Relaxed structures from a DFT study of an adatom of Ag on free-standing monolayer phosphorene

They can include metastable forms and reference structures, such as a clean host or a free molecule. Learned potentials proposed many of the starting structures, and made any amorphous part.

A slab (AgP144, charge +2, net moment 1 μB), relaxed in r2SCAN+rVV10:
145
Lattice="19.7268 0 0 0 27.5215 0 0 0 18" pbc="T T F"
P -0.001 22.44 7.223
P 1.653 2.742 7.29
P 4.934 2.709 7.32
P 8.221 2.697 7.337
P 11.506 2.696 7.338
P 14.794 2.707 7.322
P 18.074 2.741 7.292
P 0 4.206 7.284
P 3.307 4.2 7.288
P 6.583 4.17 7.32
P 9.864 4.163 7.327
P 13.145 4.168 7.32
P 16.419 4.199 7.29
P 1.645 7.31 7.298
P 4.935 7.304 7.306
P 8.22 7.298 7.314
P 11.507 7.298 7.314
P 14.792 7.304 7.306
P 18.081 7.31 7.299
P 0 8.779 7.297
P 3.293 8.775 7.302
P 6.581 8.769 7.313
P 9.864 8.763 7.319
P 13.146 8.769 7.314
P 16.434 8.775 7.303
P 1.646 11.88 7.309
P 4.936 11.881 7.317
P 8.222 11.882 7.326
P 11.505 11.883 7.326
P 14.791 11.881 7.318
P 18.081 11.88 7.309
P 0 13.348 7.309
P 3.291 13.348 7.314
P 6.579 13.348 7.325
P 9.864 13.349 7.33
P 13.148 13.348 7.326
P 16.436 13.348 7.315
P 1.65 16.448 7.303
P 18.077 16.448 7.304
P 4.942 16.455 7.319
P 8.223 16.468 7.333
P 11.504 16.468 7.333
P 14.785 16.455 7.32
P 0 17.914 7.299
P 3.295 17.918 7.31
P 6.578 17.931 7.328
P 9.863 17.935 7.336
P 13.149 17.931 7.329
P 16.432 17.919 7.312
P 1.675 20.999 7.276
P 18.052 20.999 7.277
P 4.945 21.056 7.333
P 14.782 21.055 7.336
P 3.287 22.509 7.33
P 16.439 22.508 7.331
P 1.644 25.642 7.345
P 18.083 25.643 7.348
P 0 27.111 7.299
P 8.223 21.068 7.354
P 11.504 21.067 7.355
P 6.58 22.534 7.36
P 9.864 22.535 7.367
P 13.148 22.533 7.361
P 4.927 25.635 7.361
P 8.218 25.637 7.37
P 11.509 25.637 7.37
P 14.8 25.637 7.362
P 3.286 27.108 7.36
P 6.573 27.104 7.36
P 9.863 27.104 7.364
P 13.154 27.105 7.36
P 16.441 27.109 7.362
P 0 0.577 9.326
P 0 23.187 9.325
P 3.281 0.447 9.438
P 6.569 0.425 9.446
P 13.157 0.423 9.447
P 16.446 0.447 9.44
P 4.936 1.906 9.425
P 8.218 1.889 9.437
P 11.508 1.888 9.438
P 14.791 1.905 9.428
P 1.683 1.972 9.402
P 18.043 1.972 9.405
P 0 5.022 9.376
P 3.287 5.018 9.382
P 6.573 5.008 9.407
P 9.864 5.006 9.414
P 13.154 5.008 9.407
P 16.439 5.019 9.382
P 1.645 6.488 9.387
P 4.934 6.482 9.398
P 8.219 6.471 9.406
P 11.508 6.471 9.406
P 14.793 6.482 9.398
P 18.082 6.488 9.388
P 0 9.589 9.392
P 3.286 9.588 9.397
P 6.574 9.587 9.408
P 9.863 9.586 9.413
P 13.152 9.587 9.409
P 16.44 9.588 9.398
P 1.644 11.059 9.4
P 4.931 11.055 9.408
P 8.22 11.051 9.415
P 11.507 11.051 9.416
P 14.795 11.055 9.409
P 18.083 11.058 9.4
P 0 14.165 9.401
P 3.287 14.167 9.406
P 6.576 14.169 9.418
P 9.863 14.173 9.423
P 13.151 14.169 9.419
P 16.44 14.167 9.408
P 1.643 15.636 9.398
P 4.931 15.635 9.412
P 8.218 15.637 9.424
P 11.508 15.637 9.424
P 14.796 15.635 9.413
P 18.084 15.636 9.398
P 0.001 18.732 9.388
P 3.288 18.738 9.402
P 16.439 18.737 9.404
P 6.575 18.751 9.423
P 9.863 18.758 9.431
P 13.152 18.75 9.424
P 1.642 20.201 9.376
P 4.926 20.213 9.418
P 8.216 20.221 9.439
P 11.51 20.221 9.44
P 14.8 20.212 9.421
P 18.085 20.201 9.378
P 3.311 23.3 9.447
P 16.417 23.3 9.448
P 1.601 24.693 9.392
P 18.127 24.694 9.395
P 9.863 0.42 9.452
P 6.575 23.345 9.459
P 13.152 23.345 9.459
P 9.864 23.351 9.465
P 4.924 24.81 9.454
P 8.217 24.818 9.467
P 11.511 24.819 9.466
P 14.804 24.81 9.455
Ag 0.009 26.168 10.777

A slab (AgP144, charge +1), relaxed in r2SCAN+rVV10:
145
Lattice="19.7268 0 0 0 27.5215 0 0 0 18" pbc="T T F"
P 1.646 11.879 7.244
P 4.936 11.879 7.248
P 14.791 11.879 7.249
P 18.081 11.879 7.245
P 0 13.348 7.244
P 3.291 13.349 7.247
P 16.436 13.349 7.248
P 0 22.447 7.231
P 1.655 2.733 7.302
P 4.934 2.698 7.327
P 8.222 2.686 7.342
P 11.505 2.686 7.342
P 14.793 2.696 7.33
P 18.073 2.731 7.304
P 0 4.193 7.285
P 3.309 4.191 7.284
P 6.583 4.161 7.313
P 9.864 4.157 7.318
P 13.145 4.159 7.313
P 16.418 4.188 7.285
P 1.646 7.296 7.27
P 4.936 7.29 7.274
P 8.22 7.281 7.277
P 11.507 7.281 7.277
P 14.791 7.29 7.274
P 18.082 7.296 7.27
P 0 8.765 7.252
P 3.293 8.762 7.255
P 6.581 8.757 7.261
P 9.864 8.752 7.264
P 13.146 8.757 7.261
P 16.434 8.762 7.256
P 8.222 11.879 7.252
P 11.505 11.879 7.252
P 6.579 13.35 7.253
P 9.864 13.352 7.254
P 13.148 13.35 7.253
P 1.65 16.462 7.255
P 4.942 16.467 7.266
P 8.223 16.478 7.275
P 11.504 16.479 7.275
P 14.785 16.467 7.267
P 18.077 16.463 7.256
P 0 17.928 7.269
P 3.295 17.932 7.278
P 6.578 17.946 7.29
P 13.149 17.947 7.29
P 16.432 17.932 7.279
P 9.864 17.952 7.294
P 1.677 21.009 7.273
P 18.051 21.008 7.273
P 4.946 21.066 7.326
P 8.223 21.076 7.341
P 11.504 21.075 7.342
P 14.782 21.065 7.327
P 3.288 22.519 7.337
P 16.44 22.518 7.337
P 0.001 27.112 7.315
P 6.58 22.546 7.363
P 9.864 22.547 7.366
P 13.148 22.544 7.363
P 1.644 25.644 7.362
P 4.928 25.636 7.378
P 8.219 25.635 7.383
P 11.509 25.637 7.383
P 14.8 25.639 7.377
P 18.083 25.646 7.365
P 3.287 27.107 7.38
P 6.574 27.105 7.374
P 9.863 27.106 7.377
P 13.153 27.108 7.375
P 16.441 27.111 7.382
P 0.001 0.584 9.34
P 0 9.596 9.337
P 3.289 9.594 9.34
P 6.577 9.591 9.346
P 9.864 9.589 9.348
P 13.15 9.591 9.346
P 16.438 9.594 9.34
P 1.645 11.063 9.335
P 4.934 11.062 9.339
P 8.222 11.06 9.343
P 11.506 11.059 9.343
P 14.793 11.061 9.34
P 18.082 11.063 9.336
P 0 14.162 9.336
P 3.289 14.163 9.339
P 6.579 14.163 9.346
P 9.864 14.166 9.348
P 13.149 14.164 9.346
P 16.438 14.163 9.34
P 1.644 15.63 9.34
P 4.934 15.631 9.349
P 18.083 15.63 9.34
P 0 23.183 9.336
P 4.938 1.908 9.436
P 8.22 1.893 9.445
P 11.507 1.893 9.446
P 14.789 1.908 9.44
P 1.687 1.974 9.416
P 18.041 1.973 9.42
P 0 5.029 9.367
P 3.29 5.026 9.369
P 6.575 5.014 9.392
P 9.864 5.011 9.396
P 13.152 5.014 9.391
P 16.437 5.026 9.369
P 1.646 6.494 9.366
P 4.937 6.49 9.373
P 8.221 6.482 9.377
P 11.507 6.482 9.377
P 14.79 6.49 9.373
P 18.081 6.494 9.366
P 8.22 15.635 9.357
P 11.507 15.635 9.357
P 14.794 15.631 9.35
P 0.001 18.726 9.365
P 3.291 18.73 9.377
P 6.578 18.742 9.391
P 9.863 18.748 9.396
P 13.149 18.742 9.392
P 16.436 18.73 9.378
P 1.644 20.194 9.365
P 4.93 20.206 9.402
P 8.218 20.217 9.417
P 11.509 20.216 9.417
P 14.797 20.206 9.403
P 18.084 20.194 9.365
P 1.601 24.687 9.405
P 18.127 24.69 9.407
P 3.284 0.447 9.456
P 6.572 0.424 9.458
P 9.863 0.419 9.463
P 13.154 0.424 9.46
P 16.444 0.447 9.459
P 3.316 23.298 9.458
P 6.577 23.34 9.466
P 9.864 23.345 9.469
P 13.15 23.341 9.465
P 16.414 23.299 9.457
P 4.928 24.809 9.468
P 8.219 24.818 9.477
P 11.509 24.819 9.476
P 14.801 24.809 9.466
Ag 0.013 26.166 10.769

A slab (AgP144, net moment 1 μB), relaxed in r2SCAN+rVV10:
145
Lattice="19.7268 0 0 0 27.5215 0 0 0 18" pbc="T T F"
P 0 22.474 7.219
P 0 27.116 7.206
P 1.643 2.734 7.272
P 4.925 2.707 7.287
P 8.219 2.7 7.29
P 11.508 2.7 7.291
P 14.802 2.707 7.288
P 18.084 2.734 7.273
P 0 4.205 7.283
P 3.296 4.194 7.274
P 6.574 4.17 7.292
P 9.864 4.17 7.289
P 13.153 4.169 7.292
P 16.431 4.194 7.274
P 1.642 7.304 7.292
P 4.933 7.302 7.294
P 8.219 7.296 7.297
P 11.508 7.296 7.297
P 14.794 7.302 7.295
P 18.085 7.304 7.292
P 0 8.776 7.296
P 3.288 8.77 7.299
P 6.578 8.769 7.301
P 9.863 8.764 7.302
P 13.149 8.769 7.301
P 16.439 8.77 7.299
P 1.643 11.883 7.307
P 4.932 11.884 7.309
P 8.22 11.884 7.311
P 11.507 11.884 7.311
P 14.795 11.884 7.309
P 18.084 11.883 7.307
P 0 13.353 7.308
P 3.287 13.352 7.31
P 6.576 13.353 7.312
P 9.864 13.354 7.314
P 13.151 13.353 7.312
P 16.44 13.352 7.31
P 1.645 16.46 7.302
P 4.934 16.465 7.308
P 8.222 16.47 7.312
P 11.505 16.47 7.312
P 14.793 16.465 7.309
P 18.081 16.46 7.302
P 0 17.928 7.294
P 3.289 17.931 7.302
P 6.576 17.937 7.309
P 9.863 17.941 7.312
P 13.151 17.937 7.309
P 16.438 17.931 7.302
P 1.661 21.023 7.274
P 18.066 21.024 7.275
P 4.934 21.06 7.302
P 8.219 21.062 7.309
P 11.508 21.062 7.31
P 14.793 21.06 7.303
P 3.28 22.522 7.304
P 6.575 22.531 7.308
P 9.864 22.532 7.308
P 13.152 22.531 7.309
P 16.447 22.522 7.305
P 1.629 25.644 7.252
P 4.917 25.641 7.295
P 8.218 25.637 7.294
P 11.509 25.637 7.295
P 14.81 25.64 7.297
P 18.098 25.643 7.255
P 3.272 27.112 7.282
P 6.569 27.105 7.289
P 9.864 27.109 7.29
P 13.158 27.105 7.29
P 16.455 27.111 7.283
P 0 0.551 9.301
P 0 23.26 9.328
P 3.274 0.409 9.382
P 6.57 0.41 9.378
P 9.863 0.408 9.38
P 13.157 0.41 9.379
P 16.452 0.409 9.382
P 1.685 1.946 9.385
P 4.924 1.877 9.383
P 8.217 1.878 9.38
P 11.509 1.878 9.381
P 14.803 1.877 9.384
P 18.042 1.947 9.386
P 0 5.014 9.385
P 3.287 5.006 9.373
P 6.573 4.997 9.382
P 9.863 4.994 9.379
P 13.154 4.997 9.382
P 16.44 5.006 9.373
P 1.647 6.479 9.385
P 4.933 6.471 9.383
P 8.219 6.464 9.383
P 11.508 6.464 9.384
P 14.794 6.471 9.384
P 18.08 6.479 9.385
P 0 9.588 9.395
P 3.288 9.587 9.394
P 6.575 9.586 9.394
P 9.863 9.584 9.394
P 13.152 9.586 9.394
P 16.439 9.587 9.394
P 1.644 11.056 9.399
P 4.931 11.056 9.398
P 8.22 11.054 9.399
P 11.507 11.054 9.399
P 14.796 11.056 9.399
P 18.083 11.056 9.399
P 0 14.176 9.401
P 3.287 14.176 9.402
P 6.575 14.175 9.403
P 9.863 14.177 9.404
P 13.152 14.175 9.403
P 16.44 14.176 9.402
P 1.644 15.645 9.399
P 4.931 15.645 9.401
P 8.219 15.646 9.403
P 11.508 15.646 9.403
P 14.796 15.645 9.401
P 18.083 15.645 9.399
P 0 18.755 9.387
P 3.288 18.758 9.393
P 6.574 18.766 9.398
P 9.863 18.768 9.401
P 13.153 18.766 9.398
P 16.439 18.758 9.393
P 1.642 20.223 9.38
P 4.928 20.232 9.392
P 8.217 20.237 9.399
P 11.51 20.237 9.399
P 14.799 20.232 9.393
P 18.085 20.223 9.381
P 3.304 23.327 9.411
P 16.424 23.327 9.413
P 6.57 23.362 9.398
P 9.863 23.358 9.396
P 13.156 23.362 9.399
P 1.615 24.756 9.355
P 4.922 24.83 9.393
P 8.218 24.829 9.39
P 11.509 24.829 9.391
P 14.805 24.83 9.395
P 18.113 24.757 9.358
Ag 0.006 26.176 10.794

A slab (AgP144, charge +1), relaxed in HSE06:
145
Lattice="19.7035 0 0 0 27.4992 0 0 0 18" pbc="T T F"
P 1.644 7.29 7.224
P 4.932 7.283 7.235
P 8.212 7.275 7.245
P 11.492 7.275 7.245
P 14.772 7.283 7.236
P 18.059 7.29 7.225
P 9.852 8.746 7.229
P 0 8.758 7.205
P 3.291 8.755 7.211
P 6.575 8.75 7.223
P 13.129 8.75 7.223
P 16.413 8.755 7.212
P 1.644 11.871 7.199
P 4.931 11.87 7.207
P 8.213 11.87 7.215
P 11.491 11.87 7.215
P 14.773 11.87 7.207
P 18.059 11.87 7.199
P 0 13.338 7.2
P 3.288 13.339 7.205
P 6.572 13.341 7.216
P 9.852 13.342 7.22
P 13.132 13.341 7.216
P 16.416 13.339 7.206
P 1.649 16.449 7.219
P 18.055 16.449 7.22
P 4.937 16.455 7.235
P 8.214 16.465 7.247
P 11.49 16.465 7.248
P 14.766 16.455 7.236
P 0 17.913 7.236
P 3.292 17.919 7.248
P 16.412 17.919 7.249
P 0 22.423 7.202
P 1.652 2.732 7.269
P 4.93 2.695 7.303
P 8.213 2.681 7.323
P 11.491 2.68 7.323
P 14.773 2.694 7.306
P 18.052 2.732 7.271
P 0 4.195 7.251
P 3.307 4.187 7.254
P 6.578 4.157 7.287
P 9.852 4.152 7.295
P 13.126 4.156 7.288
P 16.397 4.186 7.256
P 6.572 17.933 7.265
P 9.852 17.938 7.274
P 13.132 17.933 7.266
P 1.676 20.988 7.252
P 4.941 21.048 7.308
P 14.763 21.048 7.31
P 18.027 20.987 7.253
P 8.214 21.058 7.327
P 11.49 21.057 7.328
P 3.284 22.499 7.32
P 6.574 22.527 7.349
P 16.419 22.499 7.321
P 1.645 25.624 7.341
P 18.059 25.624 7.344
P 0 27.087 7.295
P 9.852 22.53 7.357
P 13.13 22.527 7.35
P 4.926 25.615 7.362
P 8.211 25.612 7.373
P 11.494 25.612 7.374
P 14.777 25.615 7.363
P 3.288 27.087 7.357
P 6.57 27.084 7.36
P 9.852 27.084 7.366
P 13.134 27.084 7.361
P 16.416 27.087 7.358
P 0.001 0.579 9.303
P 0 5.032 9.32
P 3.285 5.027 9.324
P 16.419 5.026 9.325
P 1.645 6.497 9.311
P 4.93 6.49 9.324
P 8.211 6.481 9.334
P 11.493 6.481 9.334
P 14.774 6.489 9.325
P 18.059 6.497 9.312
P 0 9.587 9.278
P 3.284 9.586 9.284
P 6.568 9.584 9.295
P 9.852 9.583 9.301
P 13.135 9.584 9.296
P 16.42 9.586 9.285
P 1.642 11.054 9.277
P 4.927 11.053 9.286
P 8.211 11.052 9.294
P 11.493 11.052 9.294
P 14.777 11.053 9.286
P 18.061 11.054 9.278
P 0 14.147 9.282
P 3.284 14.148 9.287
P 6.569 14.148 9.299
P 13.134 14.148 9.299
P 16.42 14.147 9.288
P 9.852 14.15 9.303
P 1.642 15.615 9.291
P 4.927 15.615 9.304
P 8.21 15.618 9.315
P 11.494 15.619 9.315
P 14.777 15.615 9.305
P 18.062 15.615 9.291
P 0 18.702 9.324
P 3.287 18.709 9.337
P 16.417 18.709 9.338
P 1.64 20.171 9.33
P 18.063 20.17 9.331
P 0 23.164 9.293
P 6.564 0.428 9.43
P 9.852 0.422 9.438
P 13.139 0.428 9.431
P 3.28 0.452 9.417
P 16.424 0.451 9.418
P 4.933 1.911 9.4
P 8.211 1.896 9.416
P 11.493 1.895 9.417
P 14.771 1.911 9.403
P 1.683 1.975 9.371
P 18.021 1.974 9.373
P 6.567 5.014 9.351
P 9.852 5.011 9.358
P 13.137 5.014 9.352
P 6.569 18.722 9.357
P 9.852 18.727 9.365
P 13.134 18.722 9.358
P 4.923 20.185 9.37
P 8.208 20.195 9.389
P 11.495 20.195 9.389
P 14.781 20.185 9.372
P 3.308 23.279 9.427
P 6.569 23.318 9.44
P 9.852 23.323 9.447
P 13.135 23.318 9.441
P 16.397 23.279 9.427
P 1.598 24.668 9.367
P 18.107 24.669 9.371
P 4.922 24.787 9.438
P 14.783 24.787 9.44
P 8.208 24.796 9.454
P 11.496 24.796 9.454
Ag 0.01 26.149 10.801

A slab (AgP144, net moment 1 μB), relaxed in HSE06:
145
Lattice="19.7035 0 0 0 27.4992 0 0 0 18" pbc="T T F"
P 0 13.336 7.148
P 16.42 13.335 7.15
P 0 22.48 7.14
P 1.638 2.715 7.212
P 4.92 2.694 7.223
P 8.21 2.689 7.226
P 11.494 2.689 7.226
P 14.783 2.694 7.223
P 18.065 2.715 7.212
P 0 4.188 7.211
P 3.29 4.175 7.202
P 6.567 4.157 7.219
P 9.852 4.158 7.217
P 13.137 4.156 7.219
P 16.414 4.175 7.202
P 1.64 7.279 7.184
P 4.927 7.277 7.187
P 8.209 7.274 7.19
P 11.494 7.274 7.19
P 14.776 7.277 7.187
P 18.063 7.279 7.184
P 3.285 8.746 7.173
P 6.57 8.746 7.176
P 9.852 8.742 7.178
P 13.134 8.746 7.176
P 16.419 8.746 7.173
P 0 8.75 7.17
P 1.642 11.866 7.153
P 4.926 11.866 7.155
P 8.21 11.866 7.157
P 11.493 11.866 7.157
P 14.777 11.866 7.155
P 18.062 11.866 7.153
P 3.284 13.335 7.15
P 6.569 13.336 7.153
P 9.852 13.336 7.154
P 13.135 13.336 7.152
P 1.644 16.455 7.152
P 4.928 16.458 7.157
P 8.211 16.46 7.16
P 11.492 16.46 7.16
P 14.776 16.458 7.157
P 18.06 16.455 7.152
P 0 17.923 7.156
P 3.285 17.926 7.163
P 6.569 17.929 7.169
P 9.852 17.932 7.17
P 13.135 17.929 7.168
P 16.419 17.926 7.163
P 1.654 21.025 7.176
P 4.927 21.05 7.193
P 18.049 21.025 7.176
P 8.209 21.051 7.199
P 11.494 21.051 7.199
P 14.777 21.05 7.193
P 3.277 22.516 7.217
P 6.567 22.519 7.213
P 9.852 22.52 7.213
P 13.137 22.519 7.213
P 16.427 22.516 7.217
P 1.624 25.625 7.184
P 4.913 25.62 7.221
P 8.209 25.617 7.224
P 11.495 25.617 7.224
P 14.791 25.62 7.221
P 18.08 25.625 7.184
P 0 27.097 7.15
P 3.269 27.089 7.211
P 6.562 27.083 7.225
P 9.852 27.087 7.227
P 13.142 27.083 7.225
P 16.435 27.089 7.211
P 0 0.521 9.242
P 0 9.585 9.244
P 3.284 9.584 9.245
P 6.567 9.584 9.246
P 9.852 9.583 9.248
P 13.136 9.584 9.246
P 16.42 9.585 9.245
P 1.642 11.053 9.235
P 4.926 11.053 9.236
P 8.21 11.052 9.238
P 11.494 11.052 9.238
P 14.778 11.053 9.236
P 18.061 11.053 9.235
P 0 14.159 9.226
P 3.284 14.159 9.228
P 6.568 14.159 9.23
P 9.852 14.159 9.231
P 13.136 14.159 9.229
P 16.42 14.159 9.227
P 1.642 15.627 9.229
P 4.926 15.628 9.231
P 8.21 15.628 9.233
P 11.494 15.628 9.233
P 14.778 15.628 9.231
P 18.062 15.627 9.229
P 0 18.729 9.242
P 3.284 18.733 9.247
P 16.42 18.733 9.247
P 0 23.266 9.24
P 3.272 0.399 9.298
P 6.563 0.404 9.303
P 9.852 0.404 9.306
P 13.141 0.404 9.303
P 16.431 0.399 9.298
P 1.68 1.931 9.309
P 4.917 1.87 9.305
P 8.208 1.873 9.305
P 11.496 1.873 9.305
P 14.787 1.869 9.304
P 18.024 1.931 9.309
P 0 5.014 9.289
P 3.284 5.006 9.278
P 6.565 5 9.288
P 9.852 4.998 9.287
P 13.138 5 9.288
P 16.42 5.006 9.278
P 1.645 6.479 9.272
P 4.926 6.473 9.272
P 8.209 6.467 9.275
P 11.494 6.467 9.275
P 14.777 6.473 9.272
P 18.058 6.479 9.272
P 6.566 18.737 9.252
P 9.852 18.738 9.254
P 13.138 18.738 9.252
P 1.639 20.199 9.255
P 4.923 20.205 9.261
P 8.208 20.206 9.267
P 11.495 20.206 9.267
P 14.781 20.205 9.261
P 18.064 20.199 9.255
P 3.295 23.305 9.312
P 6.561 23.331 9.297
P 9.852 23.326 9.297
P 13.143 23.331 9.297
P 16.408 23.305 9.312
P 1.62 24.755 9.275
P 4.917 24.801 9.301
P 8.208 24.796 9.302
P 11.495 24.796 9.302
P 14.787 24.801 9.301
P 18.084 24.755 9.275
Ag 0 26.145 10.86

A slab (AgP144, charge -1), relaxed in r2SCAN+rVV10:
145
Lattice="19.7268 0 0 0 27.5215 0 0 0 18" pbc="T T F"
P 0 22.476 7.237
P 1.622 25.644 7.234
P 18.105 25.644 7.234
P 0 27.12 7.186
P 1.638 2.738 7.282
P 4.918 2.712 7.301
P 8.217 2.707 7.303
P 11.509 2.707 7.301
P 14.808 2.712 7.299
P 18.09 2.738 7.281
P 0 4.21 7.308
P 3.289 4.197 7.296
P 6.568 4.172 7.315
P 9.863 4.177 7.309
P 13.158 4.173 7.313
P 16.438 4.197 7.293
P 1.638 7.308 7.33
P 4.929 7.308 7.334
P 8.216 7.302 7.337
P 11.51 7.302 7.336
P 14.798 7.308 7.333
P 18.089 7.308 7.33
P 0 8.781 7.347
P 3.283 8.773 7.348
P 6.574 8.774 7.349
P 9.863 8.768 7.348
P 13.152 8.774 7.348
P 16.444 8.773 7.347
P 0 17.931 7.342
P 1.657 21.026 7.307
P 18.07 21.027 7.307
P 4.926 21.064 7.335
P 8.217 21.062 7.342
P 11.51 21.062 7.341
P 14.801 21.065 7.334
P 3.274 22.526 7.327
P 6.571 22.529 7.33
P 9.863 22.53 7.328
P 13.156 22.529 7.329
P 16.454 22.527 7.326
P 4.909 25.645 7.297
P 8.216 25.64 7.297
P 11.511 25.64 7.296
P 14.818 25.645 7.296
P 3.262 27.115 7.275
P 6.564 27.104 7.289
P 9.863 27.111 7.29
P 13.163 27.104 7.287
P 16.465 27.114 7.273
P 1.641 11.886 7.366
P 4.928 11.888 7.367
P 8.218 11.888 7.368
P 11.508 11.888 7.367
P 14.799 11.888 7.366
P 18.087 11.886 7.365
P 0 13.356 7.368
P 3.283 13.355 7.37
P 6.573 13.355 7.371
P 9.863 13.356 7.372
P 13.154 13.355 7.37
P 16.444 13.355 7.369
P 1.642 16.463 7.36
P 4.929 16.467 7.365
P 8.22 16.472 7.367
P 11.507 16.472 7.366
P 14.798 16.468 7.364
P 18.085 16.463 7.359
P 3.284 17.933 7.351
P 6.573 17.937 7.358
P 9.863 17.942 7.361
P 13.154 17.937 7.357
P 16.443 17.933 7.351
P -0.001 0.549 9.317
P 3.266 0.398 9.392
P 6.566 0.407 9.383
P 9.864 0.406 9.384
P 13.161 0.408 9.382
P 16.46 0.399 9.389
P 1.684 1.941 9.405
P 4.914 1.866 9.397
P 8.215 1.873 9.39
P 11.512 1.873 9.389
P 14.812 1.867 9.395
P 18.042 1.942 9.404
P 0 5.009 9.43
P 3.283 4.996 9.409
P 6.569 4.991 9.413
P 9.863 4.989 9.406
P 13.158 4.99 9.411
P 16.443 4.996 9.407
P 1.646 6.471 9.43
P 4.927 6.462 9.423
P 8.217 6.456 9.421
P 11.51 6.456 9.42
P 14.8 6.462 9.421
P 18.08 6.471 9.429
P 6.572 9.583 9.449
P 9.864 9.583 9.445
P 13.155 9.583 9.448
P 0 18.77 9.441
P 3.284 18.772 9.445
P 6.57 18.779 9.445
P 9.864 18.781 9.447
P 13.157 18.779 9.444
P 16.443 18.772 9.444
P 1.64 20.238 9.431
P 4.924 20.246 9.435
P 8.216 20.247 9.438
P 11.512 20.247 9.438
P 14.803 20.246 9.435
P 18.087 20.238 9.43
P 0 23.275 9.354
P 3.299 23.343 9.437
P 16.429 23.345 9.437
P 6.565 23.38 9.418
P 9.864 23.37 9.412
P 13.162 23.38 9.417
P 1.611 24.772 9.367
P 4.916 24.847 9.407
P 8.217 24.84 9.398
P 11.51 24.84 9.398
P 14.811 24.847 9.406
P 18.117 24.774 9.368
P 0 9.585 9.458
P 3.286 9.584 9.455
P 16.441 9.584 9.453
P 1.643 11.053 9.464
P 4.928 11.053 9.459
P 8.218 11.051 9.456
P 11.509 11.051 9.455
P 14.798 11.053 9.458
P 18.084 11.053 9.464
P 0 14.181 9.471
P 3.285 14.181 9.469
P 6.573 14.181 9.464
P 9.864 14.183 9.464
P 13.154 14.181 9.463
P 16.442 14.181 9.468
P 8.217 15.65 9.461
P 11.51 15.65 9.46
P 1.642 15.651 9.467
P 4.929 15.65 9.464
P 14.798 15.65 9.463
P 18.084 15.651 9.467
Ag 0.004 26.18 10.814

A slab (AgP144, charge -1, net moment 2 μB), relaxed in r2SCAN+rVV10:
145
Lattice="19.7268 0 0 0 27.5215 0 0 0 18" pbc="T T F"
P 1.646 2.74 7.237
P 4.929 2.711 7.244
P 8.219 2.704 7.246
P 11.508 2.704 7.246
P 14.798 2.711 7.245
P 18.081 2.739 7.238
P 0 4.209 7.241
P 3.302 4.201 7.235
P 6.577 4.175 7.25
P 9.864 4.172 7.249
P 16.425 4.201 7.235
P 1.656 21.03 7.247
P 18.071 21.03 7.247
P 0 22.488 7.209
P 1.626 25.644 7.235
P 4.921 25.637 7.25
P 8.216 25.635 7.241
P 11.511 25.635 7.241
P 18.101 25.644 7.235
P 0 27.116 7.177
P 3.275 27.107 7.245
P 6.569 27.105 7.241
P 9.864 27.102 7.238
P 13.158 27.106 7.242
P 16.452 27.107 7.245
P 13.15 4.175 7.25
P 1.645 7.307 7.26
P 4.936 7.303 7.262
P 8.22 7.301 7.262
P 11.507 7.301 7.262
P 14.791 7.303 7.262
P 18.082 7.307 7.26
P 0 8.776 7.264
P 3.293 8.773 7.269
P 6.579 8.772 7.269
P 9.863 8.768 7.27
P 13.148 8.772 7.269
P 16.434 8.773 7.269
P 1.645 11.884 7.281
P 4.934 11.882 7.281
P 8.22 11.883 7.279
P 11.507 11.883 7.28
P 14.792 11.882 7.281
P 18.082 11.884 7.28
P 0 13.351 7.282
P 3.291 13.351 7.283
P 6.577 13.352 7.283
P 9.863 13.35 7.28
P 13.15 13.352 7.284
P 16.436 13.351 7.283
P 1.647 16.459 7.278
P 4.937 16.459 7.28
P 8.22 16.46 7.279
P 11.507 16.46 7.279
P 14.79 16.459 7.28
P 18.08 16.459 7.278
P 0 17.925 7.27
P 3.293 17.926 7.273
P 6.577 17.932 7.275
P 9.863 17.927 7.272
P 13.15 17.932 7.275
P 16.434 17.926 7.273
P 4.941 21.039 7.256
P 11.509 21.05 7.256
P 14.786 21.039 7.256
P 8.218 21.05 7.256
P 3.291 22.509 7.262
P 6.574 22.521 7.254
P 9.864 22.515 7.253
P 13.153 22.521 7.254
P 16.436 22.508 7.262
P 14.806 25.637 7.25
P 3.276 0.414 9.34
P 6.574 0.408 9.336
P 9.863 0.405 9.338
P 13.152 0.408 9.337
P 16.451 0.414 9.34
P 0 0.548 9.275
P 4.929 1.876 9.34
P 8.221 1.875 9.341
P 11.506 1.875 9.342
P 14.798 1.876 9.341
P 1.683 1.952 9.346
P 18.044 1.952 9.346
P 0 5.01 9.344
P 3.29 5.007 9.337
P 6.578 4.997 9.348
P 9.863 4.993 9.35
P 13.149 4.997 9.349
P 16.436 5.007 9.337
P 0 23.29 9.316
P 6.575 23.351 9.347
P 9.863 23.353 9.349
P 13.152 23.351 9.347
P 1.626 24.782 9.343
P 4.927 24.819 9.348
P 8.22 24.821 9.342
P 11.507 24.821 9.342
P 14.8 24.819 9.349
P 18.101 24.782 9.343
P 1.647 6.477 9.351
P 4.938 6.471 9.354
P 8.223 6.464 9.356
P 11.504 6.464 9.356
P 14.789 6.471 9.354
P 18.08 6.477 9.351
P 0 9.585 9.365
P 3.29 9.586 9.368
P 6.58 9.587 9.37
P 9.863 9.583 9.372
P 13.147 9.587 9.37
P 16.437 9.586 9.368
P 1.644 11.054 9.373
P 4.935 11.054 9.375
P 8.224 11.056 9.376
P 11.503 11.056 9.376
P 14.792 11.054 9.375
P 18.082 11.054 9.373
P 0 14.174 9.377
P 3.289 14.175 9.378
P 6.579 14.173 9.381
P 9.863 14.169 9.38
P 13.147 14.174 9.381
P 16.438 14.174 9.378
P 1.644 15.643 9.375
P 4.935 15.642 9.378
P 8.224 15.642 9.379
P 11.503 15.642 9.379
P 14.792 15.642 9.378
P 18.083 15.643 9.376
P 0 18.758 9.36
P 3.289 18.762 9.363
P 6.58 18.762 9.367
P 9.863 18.766 9.366
P 13.147 18.761 9.367
P 16.438 18.762 9.364
P 1.643 20.228 9.351
P 4.935 20.229 9.356
P 8.221 20.234 9.357
P 11.506 20.234 9.357
P 14.792 20.229 9.356
P 18.084 20.228 9.351
P 3.303 23.328 9.363
P 16.424 23.328 9.363
Ag 0 26.192 10.823
